Relaxed structures from a DFT study of interstitial Na in Zn2SnO4 (P4122)

They can include metastable forms and reference structures, such as a clean host or a free molecule. Learned potentials proposed many of the starting structures, and made any amorphous part.

A periodic cell (NaO64Sn16Zn32, charge +1), relaxed in r2SCAN:
113
Lattice="6.133 6.133 -8.6148 6.133 -6.133 -8.6148 -6.133 6.133 -8.6148" pbc="T T T"
Zn 4.761 6.122 -23.738
O 6.071 4.583 -23.627
O 4.56 3.212 -21.627
Zn 6.218 4.726 -21.6
O 7.756 3.17 -21.46
O 4.58 6.03 -21.302
O 2.935 4.592 -19.498
O 6.334 4.598 -19.527
Sn 7.598 3.038 -19.381
O 9.077 1.55 -19.294
O 2.922 1.571 -19.259
O 6.213 1.553 -19.346
O 2.917 7.731 -19.292
Zn 4.746 5.555 -19.19
O 4.586 6.279 -17.363
O 7.696 0.053 -17.284
O 7.729 2.923 -17.313
O 1.627 2.97 -17.277
Na 3.426 4.458 -17.347
O 1.558 9.067 -17.293
O 1.537 0.062 -17.248
O 10.697 0.063 -17.183
Zn -0.004 1.404 -17.202
Sn 3.082 1.368 -17.183
Zn 6.125 1.355 -17.229
Sn 9.19 1.428 -17.227
O 1.624 6.158 -17.248
Zn 0.013 7.475 -17.211
Sn 3.058 7.628 -17.215
O 4.567 -0.021 -17.145
O 4.621 2.735 -17.053
Zn 7.646 4.574 -16.174
Zn 1.378 4.597 -16.018
O 3.248 7.663 -15.161
Zn 4.793 -0.041 -15.064
O 3.2 1.516 -15.105
O 6.108 1.51 -15.069
O 9.347 1.532 -15.134
O -0.099 1.572 -15.081
Sn -1.499 3.063 -15.051
O -0.05 7.688 -15.126
Sn -1.418 9.192 -15.071
O 9.378 -1.538 -14.997
Sn 4.724 2.987 -15.027
O 3.192 4.526 -15.023
O 6.033 4.556 -15.027
Zn 4.77 6.129 -15.039
Zn -1.448 6.158 -15.042
O -0.162 4.586 -14.946
Zn 1.555 1.545 -13.988
Zn 7.703 1.555 -13.963
Zn 1.579 7.673 -13.998
O 4.596 -2.958 -13.005
Sn 9.179 -1.46 -12.953
O 4.597 -0.088 -12.959
O 4.548 3.19 -12.983
O -1.616 3.26 -12.998
O -1.614 6.105 -12.952
O 4.549 6.056 -12.968
Sn 3.106 -1.47 -12.921
Zn 6.146 -1.402 -12.903
O 1.622 -0.077 -12.888
O 7.707 -0.071 -12.865
Sn 3.054 4.677 -12.936
Zn 6.11 4.743 -12.908
Zn -0.042 4.798 -12.875
O 1.561 6.053 -12.886
O 7.718 -2.951 -12.821
O 1.564 3.199 -12.845
O 7.689 3.211 -12.82
Zn -1.577 1.727 -11.855
Zn 4.59 1.531 -11.843
Zn -1.564 7.721 -11.808
Zn 4.585 7.671 -11.832
O 2.982 -1.614 -10.855
O 2.916 4.547 -10.86
O 6.216 -1.577 -10.796
Zn 1.531 0.003 -10.793
Zn 7.5 0.003 -10.78
Sn 1.436 3.058 -10.779
Sn 7.539 3.075 -10.753
O 0.054 4.549 -10.823
O -3.232 4.558 -10.839
O 6.171 4.569 -10.806
Zn 1.39 6.122 -10.768
O 6.19 -4.563 -10.678
Sn 7.577 -3.084 -10.75
O 0.062 1.536 -10.741
O 2.943 1.577 -10.682
O 6.193 1.553 -10.687
Zn 4.591 -1.572 -9.673
Zn -1.565 4.561 -9.699
Zn 4.55 4.574 -9.688
O 1.584 0.067 -8.68
O 1.586 2.926 -8.708
Zn 0.04 1.408 -8.603
Sn 3.083 1.438 -8.608
O 4.561 -3.212 -8.5
O 4.574 0.052 -8.541
O -1.566 2.94 -8.521
O 4.557 2.931 -8.518
Zn 1.565 4.577 -7.551
Zn -4.555 4.578 -7.516
O -0.049 1.534 -6.527
O 3.2 1.593 -6.537
Sn -1.405 3.05 -6.454
O 3.148 -1.58 -6.364
O -2.91 4.512 -6.37
O -0.019 4.53 -6.389
Zn 1.553 1.55 -5.374
Sn 3.021 -1.4 -4.296
O 1.518 -0.046 -4.231
Zn 1.355 -0.001 -2.122

A periodic cell (NaO64Sn16Zn32, charge +1), relaxed in r2SCAN:
113
Lattice="6.133 6.133 -8.6148 6.133 -6.133 -8.6148 -6.133 6.133 -8.6148" pbc="T T T"
Zn 4.746 6.132 -23.659
O 6.082 4.555 -23.598
O 4.537 3.126 -21.586
O 4.564 6.042 -21.568
O 7.755 3.125 -21.468
Sn 3.066 4.663 -21.503
Zn 6.145 4.777 -21.526
O 6.215 4.557 -19.457
Sn 7.587 3.07 -19.355
O 2.926 4.507 -19.437
O 6.148 1.58 -19.331
O 9.041 1.559 -19.277
O 2.949 7.714 -19.342
O 2.765 1.542 -19.179
Zn 4.595 4.542 -18.307
O 7.684 0.071 -17.265
O 1.529 2.938 -17.251
O 7.701 2.933 -17.297
O 1.629 6.208 -17.278
Sn 3.162 7.561 -17.306
O 1.636 9.038 -17.31
O 1.521 0.045 -17.214
O 4.534 0.075 -17.162
Zn 6.106 1.383 -17.217
Sn 9.187 1.44 -17.195
O 4.641 6.177 -17.226
Zn 0.056 7.512 -17.219
O 10.672 0.05 -17.137
Sn 3.003 1.429 -17.127
O 4.527 2.907 -17.132
Zn 1.57 4.601 -16.13
Zn 1.568 10.675 -16.135
O 3.393 7.674 -15.257
Zn 4.775 0.01 -15.058
O -0.071 1.568 -15.083
O 3.212 1.582 -15.095
O 6.082 1.574 -15.114
O 9.337 1.586 -15.13
Sn -1.435 3.075 -15.054
Sn 4.715 3.077 -15.064
Zn -1.385 6.123 -15.102
Zn 4.846 6.132 -15.102
O 0.01 7.714 -15.105
Sn -1.426 9.202 -15.085
O 9.35 -1.598 -14.96
O 6.12 -1.533 -15.021
O -0.063 4.588 -14.995
O 3.23 4.567 -14.994
O 6.104 4.565 -15.021
Zn 1.869 7.682 -14.205
Zn 1.555 1.556 -13.961
Zn 7.693 1.555 -13.967
O 4.586 -2.95 -13.038
O 4.576 -0.076 -12.977
O -1.566 3.223 -12.986
O 4.576 3.216 -12.997
O 4.585 6.088 -12.988
Sn 3.093 -1.472 -12.939
Zn 6.145 -1.376 -12.912
O 1.595 -0.092 -12.874
Sn -3.062 4.71 -12.897
Zn 0.014 4.705 -12.91
Sn 3.091 4.712 -12.93
Zn 6.146 4.761 -12.912
O -1.575 6.113 -12.885
O 1.602 6.112 -12.934
Na 0.013 7.63 -12.909
O 7.707 -2.949 -12.788
O 7.715 -0.075 -12.848
O 1.595 3.224 -12.836
O 7.717 3.218 -12.828
Zn -1.525 1.553 -11.863
Zn 4.604 1.552 -11.858
Zn 4.562 7.69 -11.846
Zn -1.845 7.683 -11.618
O 2.945 -1.599 -10.866
O 2.939 4.579 -10.86
O 6.169 -1.534 -10.804
Zn 1.42 0.001 -10.785
Zn 7.516 0.007 -10.767
Sn 1.467 3.074 -10.768
Sn 7.576 3.078 -10.763
O -3.203 4.568 -10.831
O 0.092 4.585 -10.83
O 6.189 4.566 -10.804
O 6.132 -4.556 -10.667
Sn 7.494 -3.048 -10.706
O 0.102 1.568 -10.742
O 2.96 1.584 -10.694
O 6.214 1.573 -10.711
Zn 1.411 6.124 -10.722
Zn 4.56 -1.556 -9.669
Zn -1.541 4.602 -9.696
Zn 4.575 4.585 -9.679
O 1.621 0.054 -8.69
O 1.625 2.938 -8.704
Zn 6.1 -4.767 -8.573
O 4.609 0.071 -8.561
Zn 0.059 1.37 -8.638
Sn 3.108 1.442 -8.627
O -1.502 2.941 -8.576
O 4.537 -3.197 -8.504
O 4.595 2.932 -8.527
Zn 1.587 -1.543 -7.532
Zn 1.599 4.58 -7.539
O 0.027 1.578 -6.544
O 3.252 1.559 -6.546
Sn -1.338 3.083 -6.505
O 3.224 -1.55 -6.352
O -2.899 4.509 -6.389
Zn 1.597 1.558 -5.365
O 1.576 -0.046 -4.223
Zn 1.315 -0.002 -2.107

A periodic cell (NaO64Sn16Zn32, charge +1), relaxed in r2SCAN:
113
Lattice="6.133 6.133 -8.6148 6.133 -6.133 -8.6148 -6.133 6.133 -8.6148" pbc="T T T"
Zn 4.762 6.133 -23.668
O 4.518 3.189 -21.619
O 4.532 6.061 -21.591
Zn 6.097 4.736 -21.532
O 7.636 3.181 -21.449
Zn 4.537 7.678 -20.465
O 2.892 4.561 -19.456
Sn 7.514 3.049 -19.39
O 6.136 4.533 -19.434
O 6.164 1.53 -19.316
O 2.912 1.585 -19.292
O 9.028 1.575 -19.312
O 2.894 7.703 -19.306
Zn 4.539 4.556 -18.285
O 1.547 0.052 -17.28
Sn 9.206 1.491 -17.259
O 1.561 2.914 -17.305
O 7.665 2.901 -17.313
O 1.557 6.158 -17.293
O 1.535 9.039 -17.3
O 10.642 0.032 -17.182
O 4.562 0.054 -17.162
Sn 3.053 1.423 -17.226
Zn 6.101 1.374 -17.245
O 4.543 6.169 -17.17
Zn 0.017 7.462 -17.238
Sn 3.047 7.539 -17.232
O 4.546 2.905 -17.126
Zn 1.551 4.554 -16.142
Zn 7.667 4.555 -16.145
Zn 1.52 10.697 -16.15
Na 7.455 -0.309 -15.189
O 3.191 1.55 -15.152
O 9.285 1.575 -15.166
O -0.078 7.688 -15.177
O 3.161 7.662 -15.162
O 6.096 1.529 -15.1
O -0.09 1.559 -15.137
Sn 4.698 3.027 -15.057
Sn -1.461 3.061 -15.07
Zn -1.4 6.12 -15.091
Zn 4.731 6.099 -15.083
Sn -1.447 9.171 -15.058
O 9.351 -1.57 -15
Zn 4.607 -0.039 -15.047
O 3.201 4.523 -14.987
O 6.063 4.534 -15.009
O -0.082 4.559 -15.027
O -0.094 10.683 -15.024
O 5.872 -1.582 -14.892
Zn 1.536 1.521 -14.005
Zn 1.533 7.675 -14
Zn 7.699 1.74 -13.881
O 4.452 -2.976 -12.967
O -1.608 3.2 -13.008
O 4.55 3.187 -12.995
O 4.551 6.048 -12.958
O -1.55 6.09 -12.988
Sn 3.003 -1.458 -12.905
Sn 9.177 -1.451 -12.897
Zn 6.04 -1.42 -12.881
O 1.509 -0.075 -12.857
O 4.489 -0.071 -12.929
O 7.684 -0.04 -12.917
O 1.564 3.185 -12.87
Sn -3.058 4.74 -12.9
Zn -0.006 4.749 -12.937
Sn 3.062 4.672 -12.922
Zn 6.144 4.8 -12.941
O 1.564 6.05 -12.877
O 7.685 -2.918 -12.827
O 7.697 3.29 -12.794
Zn 4.55 1.544 -11.835
Zn -1.583 7.689 -11.835
Zn 4.55 7.672 -11.842
O 6.241 4.603 -10.851
Sn 7.539 -3.064 -10.756
O 2.87 -1.599 -10.833
O 6.169 -1.555 -10.824
Zn 1.315 -0.042 -10.754
Zn 7.481 0.017 -10.794
Sn 1.386 2.995 -10.831
O 0.056 4.534 -10.841
O 2.909 4.512 -10.828
O -3.185 4.571 -10.832
Zn 1.35 6.118 -10.804
O 6.166 -4.567 -10.696
O 0.006 1.524 -10.717
O 2.896 1.531 -10.704
O 6.176 1.604 -10.699
Sn 7.585 3.091 -10.738
Zn 4.665 4.625 -9.818
Zn 4.539 -1.558 -9.718
Zn -1.531 4.553 -9.659
O 1.543 2.862 -8.763
O 1.521 0.026 -8.663
O 1.647 6.154 -8.716
Zn 6.125 -4.764 -8.607
O 4.565 0.071 -8.586
Zn -0.039 1.378 -8.593
Sn 3.026 1.376 -8.639
O 4.546 -3.191 -8.531
O -1.621 2.902 -8.519
O 4.34 3.075 -8.521
Zn 2.535 4.448 -8.273
O 3.191 1.565 -6.57
O -0.106 1.54 -6.504
O 3.189 -1.58 -6.367
Sn -1.508 3.026 -6.434
O -3.032 4.516 -6.351
Zn 1.528 1.591 -5.412
O 1.58 -0.019 -4.258
Zn 1.406 0.036 -2.167

A periodic cell (NaO160Sn40Zn80, charge +1), relaxed in r2SCAN:
281
Lattice="6.133 12.266 -8.6148 6.133 12.266 8.6148 12.266 -6.133 -8.6148" pbc="T T T"
Zn 17.024 6.139 -15.077
O 18.326 7.725 -15.117
O 16.823 3.268 -13.028
O 16.824 6.095 -12.979
O 16.789 9.336 -12.974
Sn 15.312 4.735 -12.934
O 13.809 6.09 -12.862
Zn 18.362 10.898 -12.867
O 13.826 9.341 -12.824
O 19.96 9.342 -12.837
Zn 16.832 7.695 -11.82
O 15.188 4.562 -10.861
Zn 13.619 0.016 -10.797
Sn 13.685 3.084 -10.779
O 12.314 4.576 -10.826
Zn 13.636 6.143 -10.758
Sn 13.688 9.198 -10.755
Sn 19.828 9.201 -10.766
O 12.318 10.697 -10.818
O 15.178 10.689 -10.832
O 18.454 10.702 -10.802
Zn 19.784 12.266 -10.764
O 12.328 1.567 -10.71
O 15.194 1.603 -10.691
O 12.314 7.7 -10.705
O 15.185 7.711 -10.672
O 18.457 7.699 -10.704
O 18.466 13.828 -10.709
O 21.329 13.835 -10.679
Zn 10.697 4.572 -9.69
Zn 16.831 4.613 -9.691
Zn 10.707 10.672 -9.688
Zn 16.829 10.714 -9.679
O 13.823 2.945 -8.699
O 13.833 6.196 -8.666
O 7.705 9.052 -8.687
O 13.839 9.064 -8.686
O 13.824 12.331 -8.655
O 19.963 12.328 -8.661
O 19.983 15.191 -8.688
Zn 12.261 -4.737 -8.589
O 10.708 0.048 -8.553
O 13.891 0.03 -8.643
Zn 12.27 1.349 -8.615
Sn 15.323 1.514 -8.608
O 10.698 6.181 -8.557
Zn 12.261 7.509 -8.607
Zn 18.397 7.521 -8.604
Sn 9.199 7.556 -8.61
Sn 15.328 7.575 -8.602
O 7.678 12.33 -8.648
Zn 12.257 13.628 -8.599
Zn 18.394 13.648 -8.612
Sn 15.33 13.699 -8.6
Sn 21.462 13.696 -8.609
O 10.697 2.917 -8.539
O 16.819 2.979 -8.516
O 16.83 6.206 -8.548
O 10.69 9.039 -8.522
O 16.819 9.066 -8.521
O 10.697 12.246 -8.532
O 16.83 12.326 -8.548
O 16.827 15.191 -8.525
Zn 7.71 4.571 -7.541
Zn 13.829 4.599 -7.526
Zn 7.701 10.697 -7.528
Zn 13.824 10.712 -7.525
Zn 19.944 10.711 -7.547
Zn 19.943 16.844 -7.541
Zn 13.637 -1.531 -7.404
O 9.31 -4.571 -6.534
O 12.219 1.545 -6.527
O 9.348 1.572 -6.549
O 15.499 1.554 -6.547
Sn 10.856 3.058 -6.474
Zn 10.898 6.125 -6.462
O 6.054 7.694 -6.482
O 9.344 7.7 -6.544
O 12.213 7.687 -6.507
O 15.473 7.712 -6.532
O 18.34 7.702 -6.508
Sn 4.699 9.217 -6.477
Sn 10.836 9.183 -6.451
Sn 16.966 9.201 -6.452
Zn 17.026 12.269 -6.451
O 9.322 13.792 -6.485
O 15.48 13.841 -6.531
O 18.338 13.84 -6.512
O 21.627 13.828 -6.523
Sn 16.962 15.337 -6.457
Zn 17.008 18.401 -6.458
Sn 10.773 -3.082 -6.422
O 9.299 -1.584 -6.355
Zn 10.823 0.018 -6.427
O 9.356 4.538 -6.388
O 12.219 4.561 -6.406
O 15.474 4.551 -6.368
Zn 17.022 6.14 -6.449
O 6.075 10.708 -6.411
O 9.336 10.667 -6.364
O 12.218 10.672 -6.384
O 15.475 10.688 -6.364
O 18.347 10.697 -6.397
Zn 10.907 12.231 -6.445
O 12.239 13.776 -6.438
Sn 10.859 15.256 -6.406
O 12.17 16.832 -6.413
O 15.458 16.819 -6.374
O 18.332 16.84 -6.403
O 21.596 16.828 -6.386
O 12.106 -1.553 -6.326
Zn 7.7 1.543 -5.385
Zn 13.824 1.559 -5.376
Zn 7.707 7.697 -5.392
Zn 13.826 7.689 -5.372
Zn 7.676 13.813 -5.363
Zn 19.948 13.843 -5.393
Zn 19.927 19.974 -5.375
Zn 13.857 13.805 -5.349
O 4.546 3.22 -4.403
O 10.718 3.19 -4.402
O 16.829 3.199 -4.384
Zn 6.219 4.726 -4.389
O 10.726 6.064 -4.361
O 16.84 6.074 -4.35
O 10.684 9.328 -4.381
O 16.831 9.335 -4.378
O 10.675 15.467 -4.364
O 16.815 15.476 -4.385
O 10.686 18.33 -4.352
O 16.815 18.346 -4.361
Zn 6.118 -1.372 -4.295
Sn 9.176 -1.428 -4.283
O 10.673 -0.053 -4.336
O 13.822 -0.067 -4.267
Sn 9.238 4.68 -4.319
Zn 12.285 4.744 -4.307
Sn 15.342 4.698 -4.297
O 7.753 6.073 -4.291
Sn 9.197 10.825 -4.298
Sn 15.337 10.823 -4.292
Zn 6.131 10.914 -4.309
Zn 12.27 10.877 -4.293
Zn 18.384 10.884 -4.3
O 10.701 12.188 -4.337
O 16.834 12.205 -4.348
O 19.953 12.213 -4.28
Sn 9.182 16.956 -4.32
Zn 12.258 17.014 -4.293
Sn 15.32 16.967 -4.306
Zn 18.381 17.035 -4.308
O 13.816 18.338 -4.252
O 7.682 -0.056 -4.241
O 7.749 3.185 -4.234
O 13.86 3.198 -4.218
O 13.843 6.069 -4.245
O 7.702 9.335 -4.22
O 13.85 9.33 -4.209
O 19.971 9.326 -4.212
O 7.695 12.2 -4.233
O 13.841 12.191 -4.224
O 13.835 15.472 -4.217
O 19.979 15.483 -4.228
O 4.574 6.048 -4.133
Zn 4.562 7.87 -3.267
Zn 4.573 1.576 -3.214
Zn 10.71 1.564 -3.213
Zn 10.726 7.683 -3.236
Zn 16.845 7.688 -3.216
Zn 10.706 13.802 -3.211
Zn 16.832 13.828 -3.232
Zn 10.706 19.953 -3.219
Zn 16.834 19.959 -3.225
O 2.933 4.621 -2.279
O 6.324 4.619 -2.316
Sn 7.586 3.057 -2.152
O 9.107 4.534 -2.248
O 15.199 4.549 -2.231
O 12.338 4.559 -2.204
Zn 7.665 6.147 -2.185
Sn 7.559 9.199 -2.158
O 6.179 10.69 -2.207
O 9.053 10.682 -2.225
O 12.326 10.694 -2.193
O 15.2 10.676 -2.223
O 18.47 10.698 -2.19
O 9.052 16.824 -2.243
O 12.321 16.831 -2.201
O 15.186 16.823 -2.234
Zn 7.495 0 -2.137
O 6.199 1.577 -2.108
O 9.067 1.568 -2.058
Sn 13.707 3.059 -2.146
Zn 13.643 6.131 -2.15
O 6.185 7.674 -2.129
O 9.068 7.716 -2.067
O 12.326 7.695 -2.09
O 15.198 7.708 -2.061
O 18.459 7.707 -2.067
Sn 13.699 9.195 -2.142
Sn 19.837 9.194 -2.139
Zn 7.505 12.262 -2.141
Zn 13.646 12.258 -2.142
O 9.055 13.844 -2.062
O 12.326 13.828 -2.09
O 15.194 13.846 -2.069
Sn 13.695 15.332 -2.147
Zn 13.64 18.396 -2.148
O 12.323 19.961 -2.096
O 15.188 19.973 -2.064
Sn 13.694 21.461 -2.144
O 2.926 1.587 -2.037
Zn 4.743 5.582 -1.968
Zn 10.729 4.569 -1.064
Zn 16.841 4.582 -1.07
Zn 10.705 10.71 -1.07
Zn 16.835 10.694 -1.065
Zn 10.699 16.841 -1.085
O 7.725 2.936 -0.085
O 1.636 2.986 -0.059
Na 3.428 4.47 -0.121
O 7.704 6.202 -0.063
O 13.826 6.19 -0.054
O 4.583 6.297 -0.131
O 7.699 9.061 -0.087
O 13.842 9.057 -0.072
O 7.713 15.198 -0.079
O 13.848 15.191 -0.076
Sn 3.085 1.374 0.047
Zn 12.264 7.513 0.008
Zn 6.168 7.554 0.025
Sn 9.205 7.571 0.013
Sn 15.327 7.56 0.004
O 7.696 12.329 -0.049
O 13.837 12.323 -0.049
Zn 12.27 13.636 0.004
Sn 9.199 13.7 0.005
Sn 15.339 13.694 -0.006
O 10.7 18.463 0.04
O 13.827 18.455 -0.043
Zn 12.268 19.772 0.002
O 10.7 6.194 0.058
O 16.832 6.195 0.064
O 10.679 9.066 0.091
O 16.819 9.06 0.114
O 10.697 12.328 0.063
O 10.686 15.199 0.086
O 10.688 21.323 0.083
O 4.62 2.745 0.181
Zn 7.669 4.577 1.07
Zn 7.693 10.717 1.082
Zn 13.804 10.707 1.082
O 6.069 7.696 2.101
O 9.326 7.718 2.078
O 12.19 7.704 2.103
O 12.211 13.836 2.101
O 9.332 13.858 2.076
Sn 10.835 15.328 2.147
Zn 10.89 18.407 2.126
O 3.193 4.538 2.202
Zn 4.768 6.146 2.199
Sn 4.709 9.214 2.168
Sn 10.822 9.205 2.163
O 6.083 10.707 2.221
O 9.329 10.695 2.249
O 12.193 10.705 2.217
Zn 10.882 12.27 2.164
O 12.198 16.849 2.202
O 9.362 16.865 2.226
Zn 7.694 7.694 3.248
Zn 7.684 13.809 3.234
O 10.677 9.344 4.232
Sn 9.193 10.84 4.322
Zn 6.137 10.89 4.325
O 10.686 12.219 4.263
Sn 9.163 16.953 4.267
O 7.704 9.341 4.399
O 7.694 12.214 4.384
O 6.191 10.7 6.421
O 9.052 10.686 6.392
Zn 7.506 12.264 6.481

A periodic cell (NaO160Sn40Zn80, charge +1), relaxed in r2SCAN:
281
Lattice="6.133 12.266 -8.6148 6.133 12.266 8.6148 12.266 -6.133 -8.6148" pbc="T T T"
Zn 17.026 6.131 -15.08
O 18.336 7.707 -15.127
O 16.827 3.212 -13.014
O 16.835 6.078 -12.981
O 16.822 9.35 -13.001
Sn 15.335 4.703 -12.93
O 13.833 6.074 -12.869
Zn 18.398 10.829 -12.922
O 13.845 9.339 -12.832
O 19.972 9.354 -12.843
Zn 16.838 7.686 -11.845
O 15.198 4.556 -10.859
Zn 13.64 -0.007 -10.778
Sn 13.703 3.069 -10.782
O 12.33 4.564 -10.82
Zn 13.646 6.13 -10.77
Sn 13.695 9.191 -10.762
Sn 19.837 9.2 -10.769
O 12.306 10.681 -10.816
O 15.183 10.688 -10.839
O 18.465 10.715 -10.83
O 12.336 1.564 -10.717
O 15.206 1.579 -10.741
O 12.324 7.69 -10.709
O 15.194 7.708 -10.684
O 18.46 7.708 -10.723
Zn 19.797 12.249 -10.728
O 18.403 13.842 -10.727
O 21.304 13.825 -10.68
Zn 10.711 4.576 -9.7
Zn 16.857 4.592 -9.72
Zn 10.69 10.696 -9.678
Zn 16.833 10.71 -9.686
O 13.877 0.072 -8.668
Sn 15.405 1.429 -8.706
O 13.887 2.91 -8.708
O 13.833 6.183 -8.666
O 13.841 9.046 -8.692
O 7.708 9.053 -8.698
O 7.685 12.321 -8.668
O 19.944 12.331 -8.658
O 19.96 15.189 -8.692
Zn 12.257 -4.757 -8.619
O 10.725 0.061 -8.574
Zn 12.303 1.375 -8.62
O 10.695 6.178 -8.55
O 16.838 6.191 -8.564
Zn 12.263 7.499 -8.609
Zn 18.403 7.513 -8.622
Sn 9.197 7.558 -8.614
Sn 15.335 7.559 -8.616
O 13.78 12.305 -8.618
O 16.791 12.336 -8.561
Zn 12.227 13.63 -8.592
Zn 18.364 13.641 -8.612
Sn 21.456 13.696 -8.599
O 10.708 2.919 -8.54
O 10.687 9.047 -8.525
O 16.822 9.061 -8.535
O 10.673 12.312 -8.548
Sn 15.261 13.687 -8.523
O 16.778 15.174 -8.524
Zn 13.827 -1.556 -7.544
Zn 7.688 4.568 -7.54
Zn 13.831 4.564 -7.549
Zn 7.695 10.702 -7.541
Zn 13.812 10.677 -7.515
Zn 19.956 10.702 -7.531
Zn 19.958 16.846 -7.531
O 15.65 1.548 -6.653
O 9.365 1.553 -6.552
O 9.335 -4.551 -6.546
Sn 10.825 -3.069 -6.461
Zn 10.868 -0.022 -6.504
O 12.265 1.572 -6.502
Sn 10.829 3.066 -6.486
Zn 10.873 6.124 -6.455
Zn 17.032 6.141 -6.464
O 6.072 7.695 -6.515
O 9.337 7.693 -6.541
O 12.202 7.679 -6.504
O 15.475 7.7 -6.546
O 18.346 7.704 -6.523
Sn 4.703 9.201 -6.465
Sn 10.829 9.184 -6.455
Sn 16.966 9.196 -6.464
Zn 10.882 12.255 -6.454
O 9.329 13.844 -6.541
O 12.192 13.826 -6.494
O 15.461 13.845 -6.489
O 18.331 13.83 -6.515
O 21.601 13.848 -6.539
Sn 10.825 15.328 -6.456
Sn 16.966 15.335 -6.451
Zn 17.025 18.399 -6.46
O 9.345 -1.561 -6.365
O 12.197 -1.554 -6.399
O 9.335 4.526 -6.363
O 15.488 4.509 -6.399
O 12.21 4.55 -6.391
O 6.076 10.7 -6.415
O 9.338 10.676 -6.378
O 12.198 10.684 -6.393
O 15.471 10.682 -6.375
O 18.336 10.7 -6.411
Zn 17.023 12.261 -6.45
O 12.213 16.82 -6.398
O 15.474 16.821 -6.37
O 18.339 16.832 -6.41
O 21.607 16.824 -6.384
Zn 14.125 1.54 -5.607
Zn 7.689 1.547 -5.387
Zn 7.691 7.678 -5.382
Zn 13.829 7.678 -5.385
Zn 7.688 13.822 -5.385
Zn 19.953 13.824 -5.382
Zn 19.958 19.957 -5.379
Zn 13.799 13.82 -5.348
O 10.665 3.119 -4.371
O 4.551 3.201 -4.395
O 16.839 3.181 -4.43
O 10.688 6.038 -4.351
O 4.566 6.065 -4.375
O 16.831 6.055 -4.374
O 10.686 9.324 -4.387
O 16.822 9.329 -4.394
O 10.702 12.201 -4.359
O 16.833 12.198 -4.356
O 10.682 15.475 -4.387
O 16.826 15.473 -4.384
O 10.7 18.349 -4.375
O 16.834 18.338 -4.358
Zn 6.133 -1.384 -4.308
Sn 9.193 -1.43 -4.291
O 10.683 -0.027 -4.286
O 13.85 -0.022 -4.328
Na 12.27 1.5 -4.305
Zn 6.13 4.75 -4.319
Sn 9.191 4.657 -4.291
Sn 15.347 4.662 -4.332
Zn 12.267 4.78 -4.309
O 13.849 6.04 -4.269
O 7.707 6.051 -4.255
Sn 9.202 10.827 -4.311
Sn 15.332 10.823 -4.305
Zn 6.14 10.891 -4.319
Zn 12.264 10.876 -4.303
Zn 18.397 10.881 -4.309
O 7.705 12.208 -4.258
O 19.96 12.202 -4.261
Sn 9.205 16.974 -4.319
Zn 12.265 17.018 -4.299
Sn 15.334 16.965 -4.3
Zn 18.399 17.025 -4.307
O 13.833 18.337 -4.25
O 7.698 -0.055 -4.234
O 13.873 3.122 -4.247
O 7.702 3.173 -4.194
O 7.716 9.333 -4.232
O 13.848 9.323 -4.225
O 19.972 9.334 -4.228
O 13.83 12.192 -4.245
O 13.84 15.474 -4.216
O 19.975 15.476 -4.233
Zn 4.602 7.69 -3.267
Zn 4.542 1.551 -3.24
Zn 10.711 7.677 -3.234
Zn 16.836 7.677 -3.243
Zn 10.716 13.82 -3.234
Zn 16.847 13.819 -3.236
Zn 10.713 19.956 -3.231
Zn 16.842 19.954 -3.228
Zn 10.41 1.535 -3.011
O 15.203 4.531 -2.258
O 9.054 4.501 -2.224
O 2.916 4.551 -2.244
O 6.166 4.595 -2.216
O 12.327 4.553 -2.229
Zn 7.522 6.138 -2.167
Zn 13.663 6.127 -2.164
Sn 7.578 9.204 -2.164
Sn 13.7 9.19 -2.156
Sn 19.821 9.192 -2.158
O 6.207 10.707 -2.225
O 9.07 10.689 -2.242
O 12.33 10.69 -2.207
O 15.195 10.678 -2.236
O 18.457 10.699 -2.208
Zn 7.52 12.273 -2.167
Zn 13.647 12.257 -2.155
O 9.05 16.843 -2.248
O 12.322 16.831 -2.203
O 15.194 16.818 -2.23
Zn 13.642 18.396 -2.152
Sn 13.701 21.461 -2.154
Zn 7.428 -0.015 -2.117
O 2.911 1.574 -2.066
O 6.129 1.57 -2.075
Sn 7.484 3.081 -2.114
Sn 13.709 3.071 -2.132
O 6.207 7.702 -2.122
O 9.068 7.702 -2.078
O 12.334 7.68 -2.112
O 15.195 7.7 -2.075
O 18.447 7.693 -2.104
O 12.331 13.828 -2.099
O 15.199 13.843 -2.078
O 9.067 13.855 -2.078
Sn 13.699 15.332 -2.15
O 12.32 19.963 -2.097
O 15.192 19.969 -2.069
O 8.886 1.535 -1.962
Zn 4.551 4.557 -1.085
Zn 10.706 4.562 -1.07
Zn 16.847 4.573 -1.077
Zn 10.713 10.704 -1.079
Zn 16.84 10.7 -1.086
Zn 10.706 16.841 -1.077
O 1.563 2.931 -0.084
O 7.727 6.181 -0.069
O 13.838 6.18 -0.067
O 7.734 9.063 -0.096
O 13.847 9.056 -0.085
O 7.707 12.332 -0.07
O 13.848 12.319 -0.056
O 7.718 15.2 -0.089
O 13.858 15.185 -0.081
O 13.828 18.451 -0.051
Sn 3.048 1.429 0.005
O 7.661 2.932 -0.044
O 4.618 6.182 0.011
O 10.713 6.182 0.046
Zn 6.176 7.505 -0.025
Zn 12.275 7.503 -0.004
Sn 9.219 7.564 -0.009
Sn 15.331 7.562 -0.003
O 4.61 9.072 0.037
O 10.705 12.323 0.049
Zn 12.275 13.634 -0.001
Sn 9.208 13.7 -0.007
Sn 15.346 13.692 -0.017
Zn 12.262 19.771 0.001
O 4.538 2.924 0.089
O 16.829 6.189 0.052
O 10.706 9.055 0.079
O 16.815 9.063 0.086
O 10.694 15.194 0.078
O 10.689 18.457 0.054
O 10.677 21.323 0.08
Zn 7.699 4.586 1.089
Zn 7.731 10.716 1.055
Zn 13.826 10.703 1.073
Zn 4.833 6.126 2.122
O 6.141 7.706 2.071
O 9.358 7.704 2.062
O 12.217 7.694 2.096
Sn 4.793 9.224 2.105
Zn 10.891 12.261 2.15
O 9.341 13.839 2.064
O 12.213 13.828 2.094
Sn 10.832 15.326 2.149
O 3.208 4.561 2.229
Sn 10.846 9.195 2.152
O 6.119 10.735 2.197
O 9.352 10.682 2.235
O 12.218 10.698 2.209
O 9.338 16.816 2.231
O 12.208 16.824 2.205
Zn 10.887 18.394 2.15
Zn 7.727 7.688 3.236
Zn 7.694 13.82 3.226
O 10.692 9.332 4.222
O 10.703 12.201 4.25
Sn 9.205 10.827 4.306
Zn 6.145 10.895 4.308
Sn 9.194 16.961 4.3
O 7.714 9.336 4.39
O 7.709 12.207 4.362
O 6.19 10.693 6.402
O 9.058 10.684 6.378
Zn 7.506 12.262 6.462
